Relaxed surfaces of MgSi8As10 (C2/m)

Miller indices refer to the conventional cell with roughly a = 20.5 Å, b = 3.7 Å, c = 11.0 Å, beta = 98.3°. A slab's termination, or an adsorbate's site, needn't be the most stable one. Unless it was free, the lattice is the bulk crystal's, which may come from another functional.

A (100) slab (40 As, 4 Mg and 32 Si atoms), relaxed in r2SCAN+rVV10:
76
Lattice="7.4013 0 0 0 11.1567 0 0 0 34.167" pbc="T T F"
Mg 0 0.175 7.769
As 1.887 7.697 8.303
As 5.514 7.697 8.303
As 3.701 4.579 8.373
As 0 4.503 8.468
As 1.855 1.17 9.158
As 5.546 1.17 9.158
As 0 9.027 9.163
As 3.701 9.178 9.159
Si 1.851 5.619 9.466
Si 5.55 5.619 9.466
Si 3.701 2.531 9.58
Si 0 2.5 9.771
Si 3.701 9.049 11.555
Si 0 9.076 11.58
Si 1.859 5.717 11.793
Si 5.542 5.717 11.793
As 3.701 2.261 11.983
As 0 2.256 12.131
As 1.856 10.42 12.191
As 5.545 10.42 12.191
Si 0 6.921 12.43
Si 3.701 6.923 12.467
Si 1.865 3.585 12.723
Si 5.536 3.585 12.723
Si 1.847 10.26 14.588
Si 5.554 10.26 14.588
Si 0 7.032 14.754
Si 3.701 7.026 14.783
As 3.701 0.465 15.148
As 1.867 3.552 15.117
As 5.535 3.552 15.117
As 0 0.445 15.19
As 1.845 8.169 15.746
As 5.556 8.169 15.746
As 0 4.953 15.957
As 3.701 4.958 15.999
Mg 1.862 1.505 17.083
Mg 5.539 1.505 17.083
As 0 9.214 18.21
As 3.701 9.208 18.168
As 1.845 5.998 18.421
As 5.556 5.998 18.421
As 3.701 2.545 19.019
As 0 2.565 18.977
As 1.867 10.615 19.05
As 5.535 10.615 19.05
Si 0 7.134 19.413
Si 3.701 7.141 19.384
Si 1.847 3.907 19.579
Si 5.554 3.907 19.579
Si 1.865 10.581 21.444
Si 5.536 10.581 21.444
Si 0 7.246 21.737
Si 3.701 7.244 21.7
As 0 0.754 22.036
As 1.856 3.747 21.976
As 5.545 3.747 21.976
As 3.701 0.749 22.184
Si 1.859 8.45 22.374
Si 5.542 8.45 22.374
Si 0 5.091 22.587
Si 3.701 5.118 22.612
Si 0 0.51 24.396
Si 3.701 0.479 24.587
Si 1.851 8.548 24.701
Si 5.55 8.548 24.701
As 1.855 1.84 25.009
As 5.546 1.84 25.009
As 3.701 4.989 25.008
As 0 5.14 25.004
As 0 9.664 25.699
As 3.701 9.587 25.794
As 1.887 6.47 25.864
As 5.514 6.47 25.864
Mg 0 2.835 26.398

A (51-2) slab (50 As, 5 Mg and 40 Si atoms), relaxed in r2SCAN+rVV10 with the first 31 atoms held:
95
Lattice="13.3884 0 0 6.3685 12.0737 0 0 0 27.0093" pbc="T T F"
As 9.878 7.12 11.237
As 13.773 6.443 11.264
As 6.175 7.412 11.321
Si 9.624 2.501 11.942
Si 5.788 2.901 12.059
As 1.853 3.315 12.246
As 11.766 3.489 12.229
Si 7.832 3.903 12.416
Si 3.996 4.303 12.533
As 13.235 0.361 13.211
As 13.813 11.466 13.154
As 10.111 11.758 13.238
As 9.649 0.518 13.296
Si 5.703 1.028 13.425
Si 1.997 1.292 13.532
Si 13.668 7.268 13.478
Mg 17.711 10.317 13.505
Si 9.962 7.533 13.584
As 6.016 8.043 13.714
As 15.819 8.2 13.798
As 11.923 8.876 13.772
As 8.221 9.169 13.856
Si 11.67 4.257 14.476
Si 7.834 4.657 14.593
As 3.899 5.072 14.78
As 13.812 5.245 14.764
Si 9.877 5.66 14.951
Si 6.042 6.06 15.068
As 9.49 1.148 15.688
As 1.893 2.117 15.746
As 5.788 1.441 15.772
As 10.003 10.072 6.866
As 6.044 10.189 7.143
Si 2.927 0.192 7.504
As 13.986 11.097 7.52
Si 0.631 0.219 7.717
As 15.556 9.061 8.124
As 12.152 9.538 8.148
Si 5.757 3.96 8.2
As 15.365 4.491 8.319
Si 8.128 10.181 8.346
As 7.621 5.415 8.551
Mg 13.851 6.8 8.624
As 11.633 4.872 8.715
As 4.112 5.606 8.748
Si 17.797 9.43 8.858
Si 9.475 4.152 9.09
Si 7.527 0.618 9.403
Si 3.662 1.213 9.484
As 13.259 1.535 9.529
As 9.65 1.809 9.635
Si 5.764 2.187 9.761
Si 1.925 2.745 9.914
As 11.76 9.772 10.58
As 8.097 10.019 10.684
As 17.581 10.835 10.697
Mg 15.637 8.64 10.909
As 13.947 10.848 10.875
Si 10.02 11.42 10.902
Si 11.627 5.511 10.954
Si 7.968 5.73 10.965
Si 6.367 11.69 11.004
As 3.982 6.281 11.148
As 11.683 2.279 15.861
Si 7.697 2.83 16.044
Si 15.667 8.945 16.005
Si 4.038 3.05 16.055
Si 12.014 9.214 16.108
As 8.087 9.786 16.134
Mg 6.397 11.994 16.101
As 17.842 9.799 16.312
As 13.937 10.615 16.326
As 10.274 10.862 16.429
Si 13.741 5.816 17.095
Si 9.902 6.374 17.249
As 6.015 6.752 17.374
As 15.794 7.025 17.48
Si 12.003 7.347 17.526
Si 8.138 7.943 17.606
Si 6.191 4.408 17.919
Si 17.625 11.205 18.151
As 11.554 2.954 18.262
As 4.032 3.689 18.294
Mg 1.815 1.761 18.386
As 8.044 3.145 18.459
As 13.689 4.069 18.69
Si 13.906 10.453 18.664
Si 9.909 4.601 18.809
As 9.881 11.096 18.862
As 6.478 11.573 18.885
Si 15.035 8.342 19.292
Si 12.739 8.369 19.505
As 8.048 9.537 19.489
As 15.99 10.446 19.866
As 12.031 10.562 20.143

A (310) slab (40 As, 4 Mg and 32 Si atoms), relaxed in r2SCAN+rVV10 with the first 30 atoms held:
76
Lattice="11.1567 0 0 1.505 11.3705 0 0 0 26.763" pbc="T T F"
As 6.666 0.64 11.042
Si 6.943 8.214 11.046
As 1.044 4.375 11.073
As 2.224 7.877 11.234
As 2.032 0.071 11.36
As 7.706 3.708 11.446
Si 9.094 7.444 11.477
Si 10.265 11.003 11.606
Si 2.397 5.787 12.403
Si 3.568 9.346 12.533
As 3.45 1.712 12.563
As 9.124 5.348 12.649
As 10.438 8.913 12.775
As 10.113 1.045 12.936
As 4.491 4.78 12.967
Si 5.718 8.576 12.963
Si 5.54 0.673 13.144
Mg 11.157 3.613 13.619
Si 5.616 6.553 14.095
As 6.666 2.447 14.272
As 1.044 6.181 14.303
Si 6.943 10.021 14.275
As 2.224 9.684 14.464
As 2.032 1.878 14.59
As 7.706 5.515 14.676
Si 9.094 9.251 14.706
Si 8.76 1.44 14.835
Si 2.397 7.593 15.633
As 3.45 3.518 15.793
Si 3.568 11.153 15.762
As 7.678 1.692 7.478
Si 6.895 5.641 7.709
As 8.151 10.62 7.719
As 2.46 5.972 7.791
As 0.796 2.497 7.92
As 3.969 9.35 7.934
Si 6.205 3.447 8.175
Mg 2.221 11.253 8.23
As 9.606 2.732 8.89
Si 9.545 9.185 9.024
Si 2.287 4.061 9.076
Si 8.496 4.859 9.258
Si 3.564 7.416 9.263
As 4.95 11.116 9.298
As 10.139 6.771 9.454
Si 5.781 6.64 9.631
As 4.442 2.926 9.706
As 11.489 10.223 9.76
Si 7.144 10.257 9.88
Mg 11.287 1.907 10.704
Si 5.579 4.716 10.917
As 8.866 7.258 16.028
As 10.328 10.755 16.042
As 4.504 6.64 16.201
Si 5.755 10.494 16.213
As 10.064 2.744 16.308
Si 5.591 2.543 16.357
Mg 10.921 5.597 16.637
Si 5.418 8.516 17.359
Si 5.346 0.631 17.63
As 6.558 4.286 17.743
Si 2.341 10.528 17.675
As 1.535 8.291 17.791
Si 8.969 11.088 17.985
Si 2.86 2.966 18.053
As 7.541 7.604 18.174
As 10.958 1.237 18.302
Si 8.761 3.313 18.26
As 3.665 9.008 19.002
As 10.339 4.976 19.115
As 3.23 5.12 19.299
As 9.007 9.151 19.251
As 8.771 1.182 19.393
Si 3.964 1.314 19.443
Si 4.899 3.462 19.383
As 1.226 3.591 19.676

A (11-2) slab (40 As, 4 Mg and 32 Si atoms), relaxed in r2SCAN+rVV10 with the first 24 atoms held:
76
Lattice="10.2061 0 0 -2.987 13.0509 0 0 0 26.7009" pbc="T T F"
As -1.025 9.661 11.308
As -0.403 6.005 11.529
Mg 9.535 1.945 11.813
As 6.28 10.936 12.096
As 6.903 7.28 12.317
As 7.191 3.35 12.639
Si 2.585 12.326 12.637
As 4.915 12.885 12.791
Si 3.163 8.523 12.941
Si 5.432 8.955 13.163
Si 2.104 0.531 13.312
As 3.786 4.629 13.313
As 4.408 1.206 13.388
Si 6.089 5.304 13.389
Si -0.225 9.931 13.538
Si 2.044 10.363 13.76
As 0.292 6.001 13.91
As 1.002 2.485 14.062
Si 2.622 6.561 14.064
As -1.696 11.606 14.384
As -1.074 7.95 14.605
Mg 8.864 3.89 14.888
As 5.609 12.881 15.171
As 6.232 9.225 15.393
As 1.698 2.663 6.891
As 3.181 10.41 7.281
Si 4.278 8.345 7.698
Si 2.911 6.43 7.828
Si 0.99 9.768 7.796
Si 3.242 4.048 7.906
As 0.619 7.475 7.985
As -0.695 11.249 7.955
As 0.802 4.404 8.392
As 6.42 8.81 8.622
Mg 0.421 1.64 8.988
As 7.569 5.372 9.043
As 8.082 1.508 9.602
Si 3.337 10.517 9.693
As 5.669 10.994 9.693
As 4.439 3.017 9.78
Si 3.813 6.602 9.987
Si 6.147 6.889 10.062
Si 6.949 3.453 10.237
Si -0.154 11.585 10.203
As 2.091 12.427 10.324
Si 0.501 7.964 10.416
Si 2.73 8.488 10.721
As 0.977 3.993 10.889
As 1.544 0.308 11.034
Si 3.267 4.595 11.049
Si 4.926 1.241 15.652
As 6.65 5.527 15.667
As 7.216 1.842 15.812
Si 2.476 10.398 15.98
Si 4.705 10.922 16.285
As 3.115 6.459 16.377
Si 1.244 2.382 16.464
Si 5.36 7.301 16.498
Si -0.941 11.997 16.639
Si 1.394 12.285 16.714
As 3.755 2.818 16.921
As -0.463 7.892 17.008
Si 1.87 8.369 17.008
As 0.112 4.328 17.099
As 0.625 0.463 17.658
Mg 7.772 4.196 17.713
As -1.213 10.077 18.079
As 7.391 1.432 18.309
As 5.902 7.637 18.746
As 4.587 11.411 18.716
Si 4.952 1.788 18.795
Si 4.216 9.118 18.905
Si 2.296 12.456 18.872
Si 0.928 10.541 19.003
As 2.025 8.476 19.42
As 6.495 3.172 19.809

A (110) slab (30 As, 3 Mg and 24 Si atoms), relaxed in r2SCAN+rVV10 with the first 19 atoms held:
57
Lattice="10.2061 0 0 -1.6452 11.0347 0 0 0 24.8144" pbc="T T F"
As 0.939 3.629 10.798
As 0.699 10.329 10.938
Si 1.787 5.868 11.016
Si 4.056 6.103 11.441
As 5.128 1.492 11.512
Si 4.597 8.358 11.603
Si 7.431 2.009 11.951
As 6.927 8.736 12.043
As 8.244 4.248 12.162
Mg 0 0 12.407
As 0.316 6.787 12.652
As 1.633 2.298 12.772
Si 1.13 9.025 12.864
Si 3.964 2.676 13.212
As 3.433 9.543 13.303
Si 4.504 4.932 13.374
Si 6.774 5.167 13.798
As 7.862 0.706 13.877
As 7.622 7.406 14.017
As -0.31 2.76 6.908
As 2.035 3.433 7.037
Si 4.847 5.895 7.421
As 1.083 10.839 7.556
Si 2.645 5.476 8.096
As 7.565 8.536 8.109
Mg 0.083 0.108 8.161
As 6.728 1.856 8.173
Si 5.358 7.928 8.422
Si 8.509 3.411 8.698
As 2.729 1.974 8.907
As 0.942 6.875 8.952
Si 1.728 9.203 9.194
Si 4.943 2.728 9.53
Si 5.212 5.07 9.641
As 4.099 9.565 9.568
As 8.465 1.375 9.921
Si 7.541 5.18 10.074
As 8.29 7.523 10.224
As 0.271 3.511 14.591
Si 1.02 5.855 14.741
As 0.096 9.66 14.893
As 4.462 1.469 15.246
Si 3.348 5.965 15.174
Si 3.618 8.307 15.284
Si 6.833 1.831 15.621
As 7.619 4.16 15.862
As 5.832 9.061 15.907
Si 0.052 7.623 16.116
Si 3.203 3.107 16.392
As 1.833 9.179 16.641
As 0.996 2.498 16.706
Si 5.915 5.559 16.718
Mg 8.477 10.926 16.654
As 7.478 0.196 17.259
Si 3.713 5.14 17.393
As 6.526 7.601 17.778
As 8.871 8.275 17.907

A (51-1) slab (40 As, 4 Mg and 32 Si atoms), relaxed in r2SCAN+rVV10 with the first 29 atoms held:
76
Lattice="11.7544 0 0 4.3412 12.9417 0 0 0 24.8868" pbc="T T F"
As 10.99 4.19 10.575
As 11.833 12.824 10.609
Si 13.821 11.516 10.844
Si 8.34 8.048 11.034
Si 6.299 9.159 10.987
As 2.738 4.634 11.231
Mg 1.165 2.255 11.36
As 15.687 12.817 11.49
Si 12.127 8.292 11.734
Si 10.085 9.403 11.687
Si 4.605 5.935 11.876
As 3.094 0.319 12.146
As 6.592 4.627 12.112
As 13.984 9.645 12.34
Si 8.243 6.291 12.547
As 5.023 1.808 12.608
As 10.227 4.956 12.806
Si 7.006 0.473 12.867
As 5.606 10.061 13.074
As 8.657 2.137 13.302
As 12.155 6.445 13.268
Si 10.645 0.829 13.538
Si 9.505 10.302 13.727
Si 7.464 11.414 13.68
As 3.903 6.888 13.924
Mg 2.33 4.509 14.054
As 0.757 2.13 14.183
Si 13.292 10.546 14.427
Si 11.25 11.658 14.38
As 6.596 2.048 7.091
Si 5.975 4.284 7.277
As 8.997 2.649 7.447
As 3.877 5.303 7.505
As 6.306 9.261 7.491
As 10.173 10.519 7.694
Si 8.538 8.882 8.085
Si 7.303 5.768 8.409
Mg 9.271 0.304 8.463
Si 5.401 7.059 8.498
As 14.235 10.75 8.613
Si 11.227 5.787 8.748
Si 12.171 9.618 8.803
As 2.066 1.673 8.893
Si 9.204 6.907 9.016
Si 3.54 3.533 9.287
As 5.625 2.3 9.435
As 5.88 10.952 9.44
As 12.784 7.455 9.594
As 7.797 12.667 9.703
As 9.108 2.747 9.982
Si 7.143 4.035 9.962
Si 10.639 10.893 10.03
As 4.421 7.83 10.461
As 4.262 2.725 14.635
Si 5.759 8.24 14.578
As 7.761 6.948 14.847
As 15.123 11.887 15.11
Si 9.39 8.697 15.344
As 11.388 7.352 15.552
Si 8.229 2.535 15.78
As 6.014 3.927 15.849
Si 7.013 10.987 16.056
As 1.84 0.283 16.18
Mg 2.656 6.924 16.189
Si 11.818 3.129 16.272
As 12.994 9.076 16.264
Si 4.102 1.142 16.373
As 9.755 4.26 16.441
Si 10.335 12.463 16.416
As 5.481 9.328 16.621
Si 9.86 0.289 16.779
As 2.088 4.426 16.831
As 9.064 10.405 17.184
Si 7.746 0.894 17.539
As 4.276 3.2 17.664
As 11.83 1.263 17.772

A (31-1) slab (40 As, 4 Mg and 32 Si atoms), relaxed in r2SCAN+rVV10 with the first 26 atoms held:
76
Lattice="11.4697 0 0 -3.2549 11.2947 0 0 0 26.6071" pbc="T T F"
As 4.846 9.007 11.316
As 1.219 9.734 11.267
As 8.552 8.172 11.433
Mg -1.464 10.598 11.722
As 3.244 1.73 12.011
As 6.951 0.895 12.129
As 10.578 0.168 12.178
Si 2.187 5.497 12.748
As 1.432 3.215 12.823
Si 5.799 4.621 12.821
Si 5.318 2.357 13.047
As 9.724 3.933 13.03
Si 9 1.656 13.122
Si 1.005 8.943 13.485
As 0.282 6.666 13.577
Si 4.688 8.241 13.56
Si 4.207 5.978 13.786
As 8.573 7.384 13.784
Si 7.818 5.102 13.859
As -0.572 10.431 14.429
As 3.055 9.704 14.478
As 6.761 8.868 14.596
Mg 0 0 14.885
As 1.453 2.426 15.174
As 8.787 0.864 15.34
As 5.16 1.591 15.291
As -1.178 7.27 6.423
As -0.223 5.178 6.535
Si 9.607 3.692 7.237
As 5.047 5.197 7.268
Si 7.499 4.817 7.743
Si 5.142 7.464 7.976
Si 8.7 6.798 8.08
As 3.5 9.143 8.17
As 7.164 8.619 8.319
As 5.053 1.421 8.432
As 8.498 0.102 8.574
Mg 0.186 10.826 9.068
As -0.563 2.988 9.194
As -2.358 10.639 9.167
As 3.238 2.587 9.619
Si 4.092 4.829 9.556
Si 6.967 1.485 9.81
Si 7.511 3.772 9.792
Si 10.568 0.645 9.87
As -1.42 6.652 10.118
As 2.117 5.991 10.3
Si 2.83 8.275 10.325
Si 6.462 7.59 10.39
Si 9.547 4.337 10.668
Si 6.031 5.28 10.673
Si 3.975 5.318 15.935
Si 0.459 6.261 15.939
Si 3.543 3.008 16.217
Si 7.176 2.323 16.282
As 7.889 4.607 16.307
As -0.044 3.947 16.489
Si -0.562 9.953 16.737
Si 2.495 6.826 16.815
Si 3.038 9.114 16.797
As 6.768 8.012 16.988
Si 5.913 5.769 17.051
As -0.901 7.611 17.413
As -2.361 11.254 17.44
Mg 6.564 11.067 17.539
As 1.508 10.497 18.033
As 4.952 9.177 18.175
As 2.842 1.979 18.289
As 6.506 1.455 18.438
Si 1.306 3.8 18.527
Si 4.863 3.134 18.631
Si 2.507 5.781 18.864
As 4.959 5.402 19.339
Si 0.399 6.906 19.37
As -1.241 5.42 20.072
As -0.286 3.328 20.184

A (31-1) slab (40 As, 4 Mg and 32 Si atoms), relaxed in r2SCAN+rVV10 with the first 26 atoms held:
76
Lattice="11.4697 0 0 -3.2549 11.2947 0 0 0 26.6071" pbc="T T F"
As 4.846 9.007 11.316
As 1.219 9.734 11.267
As 8.552 8.172 11.433
Mg -1.464 10.598 11.722
As 3.244 1.73 12.011
As 6.951 0.895 12.129
As 10.578 0.168 12.178
Si 2.187 5.497 12.748
As 1.432 3.215 12.823
Si 5.799 4.621 12.821
Si 5.318 2.357 13.047
As 9.724 3.933 13.03
Si 9 1.656 13.122
Si 1.005 8.943 13.485
As 0.282 6.666 13.577
Si 4.688 8.241 13.56
Si 4.207 5.978 13.786
As 8.573 7.384 13.784
Si 7.818 5.102 13.859
As -0.572 10.431 14.429
As 3.055 9.704 14.478
As 6.761 8.868 14.596
Mg 0 0 14.885
As 1.453 2.426 15.174
As 8.787 0.864 15.34
As 5.16 1.591 15.291
As -1.155 7.324 6.447
As -0.17 5.243 6.64
Si 9.663 3.717 7.231
As 5.07 5.217 7.271
Si 7.533 4.829 7.736
Si 5.16 7.481 7.985
Si 8.722 6.817 8.084
As 3.508 9.153 8.173
As 7.185 8.633 8.326
As 5.047 1.415 8.434
As 8.49 0.109 8.569
Mg 0.193 10.788 9.049
As -0.55 2.982 9.209
As -2.364 10.657 9.164
As 3.24 2.587 9.618
Si 4.1 4.831 9.551
Si 6.964 1.489 9.809
Si 7.517 3.776 9.783
Si 10.546 0.649 9.869
As -1.412 6.652 10.129
As 2.12 5.991 10.297
Si 2.831 8.278 10.324
Si 6.462 7.591 10.388
Si 9.552 4.335 10.668
Si 6.038 5.278 10.672
Si 3.968 5.32 15.936
Si 0.453 6.263 15.939
Si 3.544 3.008 16.219
Si 7.175 2.321 16.283
As 7.885 4.607 16.31
As -0.052 3.947 16.478
Si -0.54 9.949 16.738
Si 2.488 6.823 16.824
Si 3.041 9.11 16.799
As 6.766 8.011 16.989
Si 5.906 5.767 17.056
As -0.914 7.617 17.399
As -2.355 11.236 17.444
Mg 6.558 11.105 17.558
As 1.515 10.489 18.039
As 4.959 9.183 18.173
As 2.821 1.966 18.281
As 6.498 1.445 18.434
Si 1.284 3.782 18.523
Si 4.846 3.117 18.623
Si 2.473 5.769 18.871
As 4.936 5.381 19.336
Si 0.343 6.881 19.376
As -1.294 5.355 19.967
As -0.309 3.274 20.16

A (111) slab (40 As, 4 Mg and 32 Si atoms), relaxed in r2SCAN+rVV10 with the first 28 atoms held:
76
Lattice="10.2061 0 0 -0.9743 11.7139 0 0 0 27.8326" pbc="T T F"
Si 7.445 5.704 11.703
As 5.128 1.696 11.815
As 0.939 3.949 11.8
Si 1.801 9.662 12.013
Mg 0 0 12.203
Si 7.431 2.052 12.393
As 8.293 7.765 12.606
As 4.104 10.018 12.591
Si 1.787 6.01 12.703
Si 4.056 6.101 13.18
As 1.633 2.072 13.263
As 8.244 4.114 13.289
As 7.862 0.215 13.819
Si 3.964 2.294 13.799
Si 4.597 8.195 14.034
As 0.699 10.275 14.014
As 0.316 6.375 14.543
As 6.927 8.417 14.57
Si 4.504 4.388 14.653
Si 6.774 4.479 15.13
As 4.457 0.471 15.242
As 0.268 2.724 15.227
Si 1.13 8.437 15.44
Mg 8.561 10.489 15.63
Si 6.76 0.827 15.82
As 7.622 6.54 16.033
As 3.433 8.793 16.018
Si 1.116 4.785 16.13
As 8.115 10.851 6.994
As 1.825 9.158 7.513
Si 6.263 7.288 7.695
Si 6.281 9.674 7.72
As 2.402 1.579 7.862
As 1.587 5.367 8.141
As -0.526 9.493 8.293
As 6.162 3.773 8.404
Si 2.443 11.222 8.753
Mg 0.203 0.462 8.966
Si 8.153 7.77 9.019
As 4.917 11.237 9.01
Si 2.454 7.428 9.138
As 9.68 5.796 9.506
As 2.478 3.443 9.645
Si 4.789 7.391 9.555
Si 7.981 4.183 9.782
Si 4.824 3.617 10.311
As 8.735 1.983 10.462
Si 5.225 9.43 10.591
As 1.382 11.598 10.811
As 7.635 9.393 10.896
As 1.073 7.633 11.097
Si 5.153 5.741 11.195
Si 3.408 4.748 16.637
As 7.487 2.856 16.736
As 0.926 1.096 16.937
As 6.205 10.605 17.022
Si 3.336 1.059 17.241
As -0.174 8.506 17.371
Si 3.737 6.872 17.522
Si 0.58 6.306 18.051
As 6.083 7.046 18.187
Si 3.772 3.098 18.277
As 9.087 4.693 18.327
Si 6.107 3.061 18.694
Si 0.408 2.719 18.814
As 2.669 10.966 18.823
Mg 8.358 10.027 18.867
Si 5.144 10.98 19.08
As 2.399 6.716 19.429
As 9.087 0.996 19.54
As 6.974 5.122 19.692
As 6.159 8.91 19.971
Si 2.28 0.815 20.113
Si 2.298 3.201 20.138
As 6.736 1.331 20.32
As -0.528 11.352 20.839
